Relaxed structures: I-42m V3S(110) on Cmc21 BaMgF4(010)

3 cells of V3S(110) on 4 of BaMgF4(010), with [1-11] along [10-1]; the film is strained by +4.4% and +0.8% in the plane and −2.3% along its normal. The learned potential PET-MAD placed the film on the substrate, for up to three pairs of terminations. DFT then relaxed up to 6 Å on each side of the interface, with the rest of the substrate held and the rest of the film rigid, and the same atoms of each slab alone.

The interface (24 Ba, 96 F, 24 Mg, 24 S and 72 V atoms), relaxed in r2SCAN+rVV10:
240
Lattice="4.1085 5.7646 0 -12.3255 5.7646 0 0 0 46.08" pbc="T T F"
F -6.163 4.315 6.634
F -2.054 4.315 6.634
F 2.054 4.315 6.634
F -6.163 10.079 6.634
F -2.054 1.431 7.009
F -10.271 7.196 7.009
F -6.163 7.196 7.009
F -2.054 7.196 7.009
Ba -4.111 2.891 7.498
Ba -0.003 2.891 7.498
Ba -8.22 8.656 7.498
Ba -4.111 8.656 7.498
Mg -10.271 5.606 8.075
Mg -6.162 5.606 8.075
Mg -2.054 5.606 8.075
Mg 2.055 5.606 8.075
F -8.217 5.572 8.245
F -4.109 5.572 8.245
F 0 5.572 8.245
F -8.217 11.337 8.245
F -6.163 3.886 9.155
F -2.055 3.886 9.155
F 2.054 3.886 9.155
F -6.163 9.651 9.155
F -2.054 0.961 9.707
F -10.271 6.726 9.707
F -6.163 6.726 9.707
F -2.054 6.726 9.707
F -4.108 2.664 10.536
F 0.001 2.664 10.536
F -8.216 8.429 10.536
F -4.108 8.429 10.536
Mg -2.053 2.69 10.678
Mg -10.27 8.455 10.678
Mg -6.161 8.455 10.678
Mg -2.053 8.455 10.678
Ba -8.217 5.752 11.506
Ba -4.109 5.752 11.506
Ba 0 5.752 11.506
Ba -8.217 11.516 11.506
F -6.163 4.199 11.865
F -2.054 4.199 11.865
F 2.054 4.199 11.865
F -6.163 9.963 11.865
F -2.054 1.515 12.233
F -10.271 7.279 12.233
F -6.163 7.279 12.233
F -2.054 7.279 12.233
F -8.217 4.397 13.755
F -4.109 4.397 13.755
F 0 4.397 13.755
F -8.217 10.162 13.755
F 0 1.317 14.123
F -8.217 7.081 14.123
F -4.109 7.081 14.123
F 0 7.081 14.123
Ba -2.054 2.869 14.482
Ba -10.271 8.634 14.482
Ba -6.163 8.634 14.482
Ba -2.054 8.634 14.482
Mg -8.217 5.569 15.308
Mg -4.109 5.569 15.308
Mg 0 5.569 15.308
Mg -8.217 11.334 15.308
F -10.271 5.54 15.432
F -6.163 5.54 15.432
F -2.054 5.54 15.432
F 2.054 5.54 15.432
F -4.109 3.819 16.238
F 0 3.819 16.238
F -8.217 9.584 16.238
F -4.109 9.584 16.238
F 0 0.937 16.873
F -8.217 6.702 16.873
F -4.109 6.702 16.873
F 0 6.702 16.873
F -2.054 2.657 17.678
F -10.271 8.422 17.678
F -6.163 8.422 17.678
F -2.054 8.422 17.678
Mg -4.109 2.687 17.802
Mg 0 2.687 17.802
Mg -8.217 8.452 17.802
Mg -4.109 8.452 17.802
Ba -10.271 5.752 18.629
Ba -6.163 5.752 18.629
Ba -2.054 5.752 18.629
Ba 2.054 5.752 18.629
F -8.217 4.199 18.987
F -4.109 4.199 18.987
F 0 4.199 18.987
F -8.217 9.963 18.987
F 0 1.515 19.355
F -8.217 7.279 19.355
F -4.109 7.279 19.355
F 0 7.279 19.355
F -6.163 4.397 20.878
F -2.054 4.397 20.878
F 2.054 4.397 20.878
F -6.163 10.162 20.878
F -2.054 1.317 21.246
F -10.271 7.081 21.246
F -6.163 7.081 21.246
F -2.054 7.081 21.246
Ba -4.1 2.872 21.622
Ba -8.222 8.628 21.589
Ba -4.099 8.635 21.587
Ba -0.014 2.856 21.653
Mg -10.262 5.56 22.432
Mg -6.158 5.565 22.45
Mg -2.065 5.579 22.445
Mg 2.05 5.577 22.429
F -8.213 5.53 22.57
F -0.002 5.546 22.564
F -4.11 5.564 22.576
F -8.217 11.295 22.55
F -6.154 3.752 23.283
F -6.202 9.501 23.279
F -2.042 3.861 23.424
F 2.06 3.919 23.545
F -2.071 1 23.957
F -10.26 6.717 23.978
F -6.167 6.714 24.038
F -2.035 6.74 24.026
F -0.037 2.618 24.731
F -4.041 2.71 24.827
F -8.293 8.431 24.944
F -4.071 8.417 24.873
Mg -6.133 8.467 24.904
Mg -1.976 8.536 24.951
Mg -2.007 2.705 25.064
Mg -10.413 8.357 25.06
Ba 0.059 5.787 25.58
Ba -8.339 11.229 25.571
F -6.101 4.443 25.843
Ba -8.234 5.804 25.762
Ba -4.019 5.849 25.794
F -6.126 10.088 25.832
F -1.938 4.317 26.148
F 1.806 4.02 26.343
F -1.94 1.319 26.479
F -10.595 7.033 26.511
F -1.828 7.416 26.526
F -6.236 7.478 26.571
V -6.809 8.043 28.479
V 1.424 3.997 28.714
V 2.675 6.292 28.702
V -11.11 6.772 28.727
V -1.428 7.806 28.707
V -1.626 4.81 28.83
S 0.314 6.199 28.836
S -6.152 10.305 28.803
S -0.586 2.697 28.858
S -6.519 4.269 28.882
V -4.215 4.273 28.868
S -3.415 6.489 28.896
S -9.139 8.104 28.868
V -4.326 8.694 28.911
V -8.31 5.794 28.998
V -8.355 10.22 29.634
V -2.89 2.499 29.686
V -5.669 6.353 29.717
V -0.45 1.258 30.897
V 1.895 2.887 30.859
V -0.66 4 30.891
V 1.631 5.591 30.896
V -10.331 5.908 30.88
V -0.888 6.741 30.88
V -7.951 7.528 30.941
V -3.428 7.817 30.92
V -5.918 8.953 30.913
V -5.213 3.644 30.971
V -7.719 4.818 30.983
V -3.174 5.095 30.952
V -2.908 2.554 32.128
V -5.654 6.42 32.119
V -8.388 10.261 32.093
S -0.633 2.659 32.806
S 0.356 6.203 32.812
S -3.375 6.503 32.838
S -9.232 8.158 32.826
S -6.097 10.353 32.813
S -6.473 4.309 32.874
V 1.35 4.011 33.213
V -1.593 4.842 33.223
V -8.249 5.951 33.238
V -11.19 6.782 33.213
V -1.384 7.84 33.23
V -4.334 8.701 33.231
V -4.254 4.467 33.577
V 2.594 6.388 33.577
V -6.993 8.31 33.577
V -2.891 2.536 34.82
V -5.63 6.379 34.82
V -8.369 10.222 34.82
V -0.247 2.936 35.141
V -6.876 4.013 35.145
V -9.834 4.857 35.141
V -0.029 5.935 35.145
V -2.986 6.779 35.141
V -9.615 7.856 35.145
S 1.724 4.314 35.503
S -2.025 4.591 35.496
S -7.863 6.235 35.503
S -11.611 6.512 35.496
S -1.015 8.157 35.503
S -4.764 8.434 35.496
V -4.293 4.51 36.236
V 2.554 6.432 36.236
V -7.032 8.353 36.236
V 0.672 2.03 37.418
V -1.815 3.231 37.433
V 0.541 4.801 37.427
V -6.63 5.604 37.428
V -2.067 5.873 37.418
V -9.045 6.723 37.427
V -4.554 7.074 37.433
V 0.217 7.526 37.428
V -2.198 8.644 37.427
V -9.369 9.447 37.428
V -4.806 9.716 37.418
V -7.293 10.917 37.433
V -4.274 4.496 38.642
V 2.573 6.418 38.642
V -7.013 8.339 38.642
V -0.191 2.991 39.405
V -6.939 4.013 39.404
V -9.777 4.913 39.405
V -0.091 5.935 39.404
V -2.93 6.835 39.405
V -9.678 7.856 39.404
V -2.795 2.423 39.561
S -5.144 2.452 39.58
S 1.704 4.374 39.58
S -2.042 4.636 39.579
S -7.883 6.295 39.58
V -5.534 6.266 39.561
S -11.629 6.557 39.579
S -4.781 8.479 39.579
V -8.273 10.109 39.561

The strained slab of I-42m V3S(110) alone (24 S and 72 V atoms), relaxed in r2SCAN+rVV10:
96
Lattice="4.1085 5.7646 0 -12.3255 5.7646 0 0 0 24" pbc="T T F"
S -0.65 2.563 6.581
S -6.486 4.178 6.648
V -4.153 4.202 6.6
S 0.362 6.1 6.646
V 2.696 6.123 6.604
S -3.388 6.406 6.583
S -9.225 8.022 6.647
V -6.891 8.045 6.599
S -6.128 10.249 6.581
V 1.33 3.821 6.68
V -1.554 4.737 6.666
V -8.256 5.743 6.68
V -11.14 6.659 6.666
V -1.408 7.664 6.68
V -4.294 8.58 6.666
V -2.88 2.411 7.487
V -5.618 6.254 7.487
V -8.357 10.097 7.487
V -0.443 1.167 8.739
V 1.883 2.802 8.735
V -0.698 3.884 8.705
V -7.704 4.723 8.736
V -3.183 5.01 8.739
V -10.284 5.806 8.704
V -0.856 6.645 8.735
V -3.436 7.727 8.705
V -5.922 8.852 8.739
V -5.206 3.575 8.764
V 1.641 5.496 8.763
V -7.945 7.417 8.764
V -2.899 2.482 9.94
V -5.638 6.325 9.94
V -8.377 10.168 9.94
S -0.618 2.57 10.64
S -3.357 6.413 10.639
S -6.095 10.256 10.639
S -6.473 4.223 10.668
S 0.374 6.144 10.667
S -9.212 8.066 10.667
V -1.584 4.76 11.041
V -11.17 6.682 11.041
V -4.323 8.603 11.041
V 1.354 3.925 11.051
V -8.232 5.846 11.051
V -1.385 7.768 11.051
V -4.242 4.376 11.401
V 2.606 6.297 11.401
V -6.981 8.219 11.401
V -2.88 2.445 12.644
V -5.619 6.288 12.644
V -8.358 10.131 12.644
V -0.236 2.845 12.965
V -6.865 3.922 12.97
V -9.822 4.766 12.965
V -0.017 5.844 12.97
V -2.975 6.688 12.965
V -9.604 7.765 12.97
S 1.735 4.223 13.327
S -2.013 4.5 13.32
S -7.851 6.144 13.327
S -11.599 6.421 13.32
S -1.004 8.066 13.327
S -4.752 8.343 13.32
V -4.282 4.419 14.06
V 2.566 6.341 14.06
V -7.021 8.262 14.06
V 0.684 1.939 15.242
V -2.055 5.782 15.242
V -4.794 9.625 15.242
V -1.804 3.14 15.257
V 0.553 4.71 15.251
V -6.618 5.513 15.252
V -9.034 6.632 15.251
V -4.543 6.983 15.257
V 0.229 7.435 15.252
V -2.186 8.553 15.251
V -9.357 9.356 15.252
V -7.282 10.826 15.257
V -4.263 4.405 16.466
V 2.585 6.327 16.466
V -7.002 8.248 16.466
V -0.179 2.901 17.23
V -6.927 3.922 17.228
V -9.766 4.822 17.23
V -0.08 5.844 17.228
V -2.918 6.744 17.23
V -9.666 7.765 17.228
V -2.783 2.332 17.385
S 1.715 4.283 17.404
S -2.031 4.545 17.403
S -7.871 6.204 17.404
V -5.522 6.175 17.385
S -11.617 6.466 17.403
S -1.024 8.126 17.404
S -4.77 8.388 17.403
V -8.261 10.018 17.385
